K4InI4Br (Cm)

This crystal was built from K4InBr5 (I4/m; itself a constructed crystal) by replacing 80% of the Br by I in an ordered pattern.

The geometry is from r2SCAN (our DFT code, 500 eV cutoff) under symmetry constraints. Single-point runs followed with the hybrid HSE06 (VASP). Values from PBEsol (our DFT code) follow a separate relaxation.

Computing times, on virtual CPUs of a shared AMD EPYC server
Method | k-points | One run
r2SCAN (our DFT code) | 5×5×5 | 3.1 min on 1 CPU
PBEsol (our DFT code) | 5×5×5 | 1.8 min on 1 CPU
HSE06 (VASP) | 3×3×3 | not given
One run is the wall time to compute the 10-atom cell from scratch, at fixed geometry with those k-points, plus any analysis of its bands, orbitals and charges, which differs between methods.

Spin-orbit coupling is left out of the properties listed below, though the crystal holds I. The formation energy's elemental references include the Br2 molecule and the I2 molecule.

data_K4InI4Br
_symmetry_space_group_name_H-M 'Cm'
_symmetry_Int_Tables_number 8
_cell_length_a 15.619
_cell_length_b 6.987
_cell_length_c 11.04
_cell_angle_alpha 90
_cell_angle_beta 134.94
_cell_angle_gamma 90
loop_
_atom_site_label
_atom_site_fract_x
_atom_site_fract_y
_atom_site_fract_z
K1 0.2008 0 0.601
K2 0.7958 0 0.4098
K3 0.6053 0 0.7924
K4 0.4106 0 0.2127
I1 0.5016 0 0.9967
I2 0.103 0 0.8051
I3 0.9004 0 0.2052
I4 0.294 0 0.3924
Br1 0.6962 0 0.5952
In1 0.9923 0 0.9896

At 0 K, r2SCAN finds a vibration that is very soft or unstable. Its r2SCAN energy of mixing from K4InBr5 and K4InI5 in the I4/m structure is +5 meV/atom.

Property | r2SCAN | HSE06 | PBEsol
Band gap (eV) | 3.05 | 3.40 | 2.59
Formation energy (eV/atom) | −1.627 | n/a | −1.447
Volume per atom (Å³) | 42.64 | n/a | 40.85
Bulk modulus (GPa) | n/a | n/a | 14
Harmonic-mean hole mass (m_e) | 0.67 | n/a | 0.62

In r2SCAN the gap is nearly direct; the valence edge is mainly I p and In s; the conduction edge is mainly In p.